Relaxed point defects in Bi2S3 (R-3m)

Each is one defect in a periodic cell, named by the atoms that it adds and removes. Nearby atoms may have rearranged, and its site needn't be the most stable one. Unless it was free, the lattice is the bulk crystal's, which may come from another functional.

One Bi vacancy (Bi23S36, net moment 1 μB), relaxed in r2SCAN:
59
Lattice="12.1036 0 0 2.0173 8.1527 9.6849 -18.1554 -5.8233 9.6849" pbc="T T T"
S 0.04 -0.001 0.016
S 6.066 1.097 3.249
S 2.052 1.14 3.254
S 10.075 1.189 3.261
S -10.039 -3.47 6.377
S -6.039 -3.49 6.372
S -2.004 -3.45 6.385
S -3.987 0.011 6.418
S 4.06 -0.008 6.408
S 2.026 3.472 6.438
S 6.085 3.501 6.39
S 10.098 3.497 6.422
S 0.038 0.026 6.45
Bi -3.996 -4.675 7.797
Bi -12.089 -4.593 7.756
Bi -8.042 -4.637 7.8
Bi -6.042 -1.203 7.794
Bi -3.925 2.332 7.844
Bi 6.11 5.731 7.764
Bi 10.08 5.79 7.769
Bi -1.993 -1.137 7.871
Bi 2.043 -1.147 7.861
Bi 4.008 2.323 7.859
Bi 2.064 5.822 7.857
Bi 0.093 2.281 7.968
S -12.071 -2.499 9.568
S 2.08 1.185 9.65
S -14.103 -5.761 9.708
S -8.02 -2.348 9.667
S -4.001 -2.346 9.69
S -2.057 1.19 9.664
S 4.109 4.661 9.68
S 8.059 4.655 9.674
S -10.058 -5.643 9.818
S 0.08 4.639 9.765
S -6.144 1.057 9.855
Bi -14.121 -3.646 11.442
Bi -10.176 -3.567 11.472
Bi -6.04 -3.485 11.535
Bi 4.028 6.94 11.541
Bi -3.849 0.033 11.587
Bi -7.886 0.089 11.552
Bi 1.954 3.428 11.634
Bi -5.986 3.519 11.591
Bi 8.108 6.894 11.574
Bi 0.05 6.985 11.621
Bi -1.848 3.427 11.661
S -12.206 -0.661 12.148
S -5.964 -1.133 12.959
S -7.963 2.301 13.007
S -3.966 2.307 13.014
S -1.995 5.835 13.012
S 2.064 5.843 13.011
S 6.089 5.811 13.013
S -13.893 -1.196 13.07
S 0.06 2.502 13.127
S -9.995 1.036 16.019
S -6.035 1.139 16.108
S -14.126 1.157 16.077
